Relaxed structures from a DFT study of CH3NH adsorbed on Mo/N-terminated β-Mo2N(001)

They can include metastable forms and reference structures, such as a clean host or a free molecule. Learned potentials proposed many of the starting structures, and made any amorphous part.

A slab (CH4Mo72N37), relaxed in rev-vdW-DF2 with the first 72 atoms held:
114
Lattice="12.0037 0 0 -3.0009 9.0027 0 0 0 27.5" pbc="T T F"
Mo 1.511 1.5 6
Mo 7.512 1.5 6
Mo -1.49 4.501 6
Mo 4.511 4.501 6
Mo 1.51 7.502 6
Mo 7.512 7.502 6
N 0.01 0 6.094
N 6.012 0 6.094
N 3.011 3.001 6.094
N 9.013 3.001 6.094
N 0.01 6.002 6.094
N 6.012 6.002 6.094
Mo 4.511 1.5 6.189
Mo 10.513 1.5 6.189
Mo 1.511 4.501 6.189
Mo 7.512 4.501 6.189
Mo -1.49 7.502 6.189
Mo 4.511 7.502 6.189
Mo 3.011 0 7.997
Mo 9.013 0 7.997
Mo 0.01 3.001 7.997
Mo 6.012 3.001 7.997
Mo 3.011 6.002 7.997
Mo 9.013 6.002 7.997
N 1.511 1.5 8.091
N 7.512 1.5 8.091
N -1.49 4.501 8.091
N 4.511 4.501 8.091
N 1.51 7.502 8.091
N 7.512 7.502 8.091
Mo 0.01 0 8.185
Mo 6.012 0 8.185
Mo 3.011 3.001 8.185
Mo 9.013 3.001 8.185
Mo 0.01 6.002 8.185
Mo 6.012 6.002 8.185
Mo 4.511 1.5 9.993
Mo 10.513 1.5 9.993
Mo 1.511 4.501 9.993
Mo 7.512 4.501 9.993
Mo -1.49 7.502 9.993
Mo 4.511 7.502 9.993
N 3.011 0 10.088
N 9.013 0 10.088
N 0.01 3.001 10.088
N 6.012 3.001 10.088
N 3.011 6.002 10.088
N 9.013 6.002 10.088
Mo 1.511 1.5 10.182
Mo 7.512 1.5 10.182
Mo -1.49 4.501 10.182
Mo 4.511 4.501 10.182
Mo 1.51 7.502 10.182
Mo 7.512 7.502 10.182
Mo 0.01 0 11.99
Mo 6.012 0 11.99
Mo 3.011 3.001 11.99
Mo 9.013 3.001 11.99
Mo 0.01 6.002 11.99
Mo 6.012 6.002 11.99
N 4.511 1.5 12.084
N 10.513 1.5 12.084
N 1.511 4.501 12.084
N 7.512 4.501 12.084
N -1.49 7.502 12.084
N 4.511 7.502 12.084
Mo 3.011 0 12.178
Mo 9.013 0 12.178
Mo 0.01 3.001 12.178
Mo 6.012 3.001 12.178
Mo 3.011 6.002 12.178
Mo 9.013 6.002 12.178
N 3.011 3.004 14.049
N 6.014 0.002 14.06
Mo 1.51 1.494 14.098
N 9.015 3.009 14.054
N 0.014 5.999 14.065
N 6.01 6.006 14.072
N -2.991 8.996 14.05
Mo 7.514 1.497 14.157
Mo -1.476 4.5 14.169
Mo 4.516 4.496 14.166
Mo 1.529 7.481 14.158
Mo 7.543 7.512 14.189
Mo 4.501 1.498 14.256
Mo 10.504 1.514 14.257
Mo 1.534 4.522 14.252
Mo 7.518 4.524 14.263
Mo -1.506 7.508 14.271
Mo 4.513 7.512 14.267
Mo -0.049 2.885 16.04
Mo 3.053 3.046 16.048
Mo 6.004 2.995 15.977
Mo 8.966 3.054 16.043
Mo 3.012 5.993 15.983
Mo 9.005 6.011 16.008
Mo 0.032 8.975 15.968
Mo 5.975 8.983 15.966
Mo 5.979 0.021 16.056
Mo 11.936 0.107 16.124
Mo -0.006 6.007 16.06
Mo 6.014 6.012 16.068
N 1.619 1.486 16.181
N 7.506 1.504 16.319
N -1.498 4.508 16.337
N 4.541 4.523 16.346
N 1.53 7.475 16.333
N 7.507 7.511 16.35
N -0.369 1.541 17.779
H 9.563 1.547 18.214
H 0.516 1.563 18.299
C 10.534 1.601 18.744
H 10.546 2.542 19.32
H 10.563 0.754 19.45

A slab (CH4Mo72N37), relaxed in rev-vdW-DF2 with the first 72 atoms held:
114
Lattice="12.0037 0 0 -3.0009 9.0027 0 0 0 27.5" pbc="T T F"
Mo 1.511 1.5 6
Mo 7.512 1.5 6
Mo -1.49 4.501 6
Mo 4.511 4.501 6
Mo 1.51 7.502 6
Mo 7.512 7.502 6
N 0.01 0 6.094
N 6.012 0 6.094
N 3.011 3.001 6.094
N 9.013 3.001 6.094
N 0.01 6.002 6.094
N 6.012 6.002 6.094
Mo 4.511 1.5 6.189
Mo 10.513 1.5 6.189
Mo 1.511 4.501 6.189
Mo 7.512 4.501 6.189
Mo -1.49 7.502 6.189
Mo 4.511 7.502 6.189
Mo 3.011 0 7.997
Mo 9.013 0 7.997
Mo 0.01 3.001 7.997
Mo 6.012 3.001 7.997
Mo 3.011 6.002 7.997
Mo 9.013 6.002 7.997
N 1.511 1.5 8.091
N 7.512 1.5 8.091
N -1.49 4.501 8.091
N 4.511 4.501 8.091
N 1.51 7.502 8.091
N 7.512 7.502 8.091
Mo 0.01 0 8.185
Mo 6.012 0 8.185
Mo 3.011 3.001 8.185
Mo 9.013 3.001 8.185
Mo 0.01 6.002 8.185
Mo 6.012 6.002 8.185
Mo 4.511 1.5 9.993
Mo 10.513 1.5 9.993
Mo 1.511 4.501 9.993
Mo 7.512 4.501 9.993
Mo -1.49 7.502 9.993
Mo 4.511 7.502 9.993
N 3.011 0 10.088
N 9.013 0 10.088
N 0.01 3.001 10.088
N 6.012 3.001 10.088
N 3.011 6.002 10.088
N 9.013 6.002 10.088
Mo 1.511 1.5 10.182
Mo 7.512 1.5 10.182
Mo -1.49 4.501 10.182
Mo 4.511 4.501 10.182
Mo 1.51 7.502 10.182
Mo 7.512 7.502 10.182
Mo 0.01 0 11.99
Mo 6.012 0 11.99
Mo 3.011 3.001 11.99
Mo 9.013 3.001 11.99
Mo 0.01 6.002 11.99
Mo 6.012 6.002 11.99
N 4.511 1.5 12.084
N 10.513 1.5 12.084
N 1.511 4.501 12.084
N 7.512 4.501 12.084
N -1.49 7.502 12.084
N 4.511 7.502 12.084
Mo 3.011 0 12.178
Mo 9.013 0 12.178
Mo 0.01 3.001 12.178
Mo 6.012 3.001 12.178
Mo 3.011 6.002 12.178
Mo 9.013 6.002 12.178
N 0.003 6 14.049
N 3.02 8.997 14.048
N 0.006 0.005 14.06
N 3.017 3.004 14.055
N 9.01 3.002 14.07
N 6.016 5.998 14.066
Mo 1.51 7.504 14.086
Mo 1.499 1.509 14.154
Mo 7.508 1.499 14.166
Mo -1.491 4.539 14.186
Mo 4.508 4.512 14.17
Mo 7.503 7.509 14.162
Mo 4.517 1.497 14.256
Mo 10.514 1.496 14.267
Mo 1.527 4.5 14.258
Mo 7.525 4.502 14.273
Mo -1.483 7.483 14.258
Mo 4.542 7.526 14.255
Mo 2.992 0.012 15.961
Mo 6.06 0.045 16.048
Mo 3.058 2.942 16.047
Mo -0.008 2.972 15.961
Mo 6.004 3.001 15.99
Mo 2.89 5.947 16.042
Mo 9.014 5.997 15.997
Mo 6.008 8.992 15.988
Mo 9.031 3 16.067
Mo 0.104 5.919 16.12
Mo 6.006 5.995 16.062
Mo -2.959 8.969 16.054
N 1.5 7.604 16.167
N 1.488 1.515 16.331
N 7.542 1.524 16.345
N 4.511 4.495 16.335
N 7.512 7.501 16.33
N -1.492 4.507 16.352
N 1.538 5.566 17.762
H 1.568 4.583 18.055
H 1.517 7.47 18.687
C 1.566 6.41 18.972
H 2.495 6.251 19.545
H 0.704 6.192 19.626

A slab (CH4Mo72N37), relaxed in rev-vdW-DF2 with the first 72 atoms held:
114
Lattice="12.0037 0 0 -3.0009 9.0027 0 0 0 27.5" pbc="T T F"
Mo 1.511 1.5 6
Mo 7.512 1.5 6
Mo -1.49 4.501 6
Mo 4.511 4.501 6
Mo 1.51 7.502 6
Mo 7.512 7.502 6
N 0.01 0 6.094
N 6.012 0 6.094
N 3.011 3.001 6.094
N 9.013 3.001 6.094
N 0.01 6.002 6.094
N 6.012 6.002 6.094
Mo 4.511 1.5 6.189
Mo 10.513 1.5 6.189
Mo 1.511 4.501 6.189
Mo 7.512 4.501 6.189
Mo -1.49 7.502 6.189
Mo 4.511 7.502 6.189
Mo 3.011 0 7.997
Mo 9.013 0 7.997
Mo 0.01 3.001 7.997
Mo 6.012 3.001 7.997
Mo 3.011 6.002 7.997
Mo 9.013 6.002 7.997
N 1.511 1.5 8.091
N 7.512 1.5 8.091
N -1.49 4.501 8.091
N 4.511 4.501 8.091
N 1.51 7.502 8.091
N 7.512 7.502 8.091
Mo 0.01 0 8.185
Mo 6.012 0 8.185
Mo 3.011 3.001 8.185
Mo 9.013 3.001 8.185
Mo 0.01 6.002 8.185
Mo 6.012 6.002 8.185
Mo 4.511 1.5 9.993
Mo 10.513 1.5 9.993
Mo 1.511 4.501 9.993
Mo 7.512 4.501 9.993
Mo -1.49 7.502 9.993
Mo 4.511 7.502 9.993
N 3.011 0 10.088
N 9.013 0 10.088
N 0.01 3.001 10.088
N 6.012 3.001 10.088
N 3.011 6.002 10.088
N 9.013 6.002 10.088
Mo 1.511 1.5 10.182
Mo 7.512 1.5 10.182
Mo -1.49 4.501 10.182
Mo 4.511 4.501 10.182
Mo 1.51 7.502 10.182
Mo 7.512 7.502 10.182
Mo 0.01 0 11.99
Mo 6.012 0 11.99
Mo 3.011 3.001 11.99
Mo 9.013 3.001 11.99
Mo 0.01 6.002 11.99
Mo 6.012 6.002 11.99
N 4.511 1.5 12.084
N 10.513 1.5 12.084
N 1.511 4.501 12.084
N 7.512 4.501 12.084
N -1.49 7.502 12.084
N 4.511 7.502 12.084
Mo 3.011 0 12.178
Mo 9.013 0 12.178
Mo 0.01 3.001 12.178
Mo 6.012 3.001 12.178
Mo 3.011 6.002 12.178
Mo 9.013 6.002 12.178
Mo 7.511 1.51 14.111
N 3.009 2.999 14.06
N 9.012 3.008 14.052
N 0.012 5.998 14.071
N 6.006 6.006 14.065
N -2.992 8.996 14.052
N 3.011 9.001 14.051
Mo 1.508 1.505 14.155
Mo 4.492 4.521 14.158
Mo 10.483 4.494 14.187
Mo 1.505 7.507 14.165
Mo 7.496 7.508 14.17
Mo 4.523 1.504 14.257
Mo 10.523 1.486 14.254
Mo 1.509 4.492 14.267
Mo 7.524 4.496 14.268
Mo -1.496 7.48 14.264
Mo 4.484 7.479 14.251
Mo 3.019 0.006 15.978
Mo 9.073 0.112 16.034
Mo 0.044 3.018 15.966
Mo 5.99 3.029 15.972
Mo 3.01 6.011 15.983
Mo 9.02 5.991 16.006
Mo -2.943 8.948 16.046
Mo 2.973 8.961 16.049
Mo 9.085 2.891 16.118
Mo 3.044 2.98 16.056
Mo 0.008 5.993 16.068
Mo 6.027 5.997 16.059
N 7.407 1.514 16.204
N 1.515 1.498 16.316
N -1.487 4.492 16.345
N 4.492 4.527 16.334
N 1.482 7.483 16.344
N 7.518 7.495 16.335
N 9.467 1.46 17.756
H 8.627 1.428 18.342
H 11.258 0.49 18.448
H -0.665 2.275 18.416
C 10.662 1.417 18.605
H 10.399 1.443 19.675

A slab (CH4Mo72N37), relaxed in rev-vdW-DF2 with the first 72 atoms held:
114
Lattice="12.0037 0 0 -3.0009 9.0027 0 0 0 27.5" pbc="T T F"
Mo 1.511 1.5 6
Mo 7.512 1.5 6
Mo -1.49 4.501 6
Mo 4.511 4.501 6
Mo 1.51 7.502 6
Mo 7.512 7.502 6
N 0.01 0 6.094
N 6.012 0 6.094
N 3.011 3.001 6.094
N 9.013 3.001 6.094
N 0.01 6.002 6.094
N 6.012 6.002 6.094
Mo 4.511 1.5 6.189
Mo 10.513 1.5 6.189
Mo 1.511 4.501 6.189
Mo 7.512 4.501 6.189
Mo -1.49 7.502 6.189
Mo 4.511 7.502 6.189
Mo 3.011 0 7.997
Mo 9.013 0 7.997
Mo 0.01 3.001 7.997
Mo 6.012 3.001 7.997
Mo 3.011 6.002 7.997
Mo 9.013 6.002 7.997
N 1.511 1.5 8.091
N 7.512 1.5 8.091
N -1.49 4.501 8.091
N 4.511 4.501 8.091
N 1.51 7.502 8.091
N 7.512 7.502 8.091
Mo 0.01 0 8.185
Mo 6.012 0 8.185
Mo 3.011 3.001 8.185
Mo 9.013 3.001 8.185
Mo 0.01 6.002 8.185
Mo 6.012 6.002 8.185
Mo 4.511 1.5 9.993
Mo 10.513 1.5 9.993
Mo 1.511 4.501 9.993
Mo 7.512 4.501 9.993
Mo -1.49 7.502 9.993
Mo 4.511 7.502 9.993
N 3.011 0 10.088
N 9.013 0 10.088
N 0.01 3.001 10.088
N 6.012 3.001 10.088
N 3.011 6.002 10.088
N 9.013 6.002 10.088
Mo 1.511 1.5 10.182
Mo 7.512 1.5 10.182
Mo -1.49 4.501 10.182
Mo 4.511 4.501 10.182
Mo 1.51 7.502 10.182
Mo 7.512 7.502 10.182
Mo 0.01 0 11.99
Mo 6.012 0 11.99
Mo 3.011 3.001 11.99
Mo 9.013 3.001 11.99
Mo 0.01 6.002 11.99
Mo 6.012 6.002 11.99
N 4.511 1.5 12.084
N 10.513 1.5 12.084
N 1.511 4.501 12.084
N 7.512 4.501 12.084
N -1.49 7.502 12.084
N 4.511 7.502 12.084
Mo 3.011 0 12.178
Mo 9.013 0 12.178
Mo 0.01 3.001 12.178
Mo 6.012 3.001 12.178
Mo 3.011 6.002 12.178
Mo 9.013 6.002 12.178
N 0.011 6.003 14.028
N 0.008 0.005 14.063
N 3.014 2.997 14.063
N 9.012 3.005 14.064
N 6.013 6.002 14.063
Mo 1.494 7.485 14.137
N 3.014 9.002 14.058
Mo 1.51 1.502 14.167
Mo 7.511 1.498 14.164
Mo -1.467 4.524 14.168
Mo 4.51 4.502 14.164
Mo 7.516 7.5 14.163
Mo 4.501 1.486 14.264
Mo 10.521 1.514 14.263
Mo 1.506 4.506 14.261
Mo 7.526 4.513 14.262
Mo -1.491 7.493 14.261
Mo 4.495 7.488 14.262
Mo 3.024 0.019 15.967
Mo 0 2.98 15.972
Mo 6.011 3.008 15.978
Mo 3.033 6.022 15.971
Mo 8.986 5.984 15.975
Mo 6.013 8.995 15.977
Mo 0.001 0.006 16.056
Mo 6.033 0.027 16.057
Mo 3.018 2.992 16.056
Mo 8.996 2.977 16.059
Mo 6.007 6.003 16.059
Mo -0.005 5.993 16.182
N 1.508 1.5 16.341
N 7.515 1.501 16.336
N 4.512 4.5 16.33
N 10.49 4.476 16.299
N 1.525 7.517 16.253
N 7.511 7.5 16.331
N 0.052 6.088 18.163
H 0.73 6.753 18.549
H -1.39 4.699 18.8
C -0.682 5.422 19.224
H -1.253 6.145 19.834
H -0.001 4.878 19.904
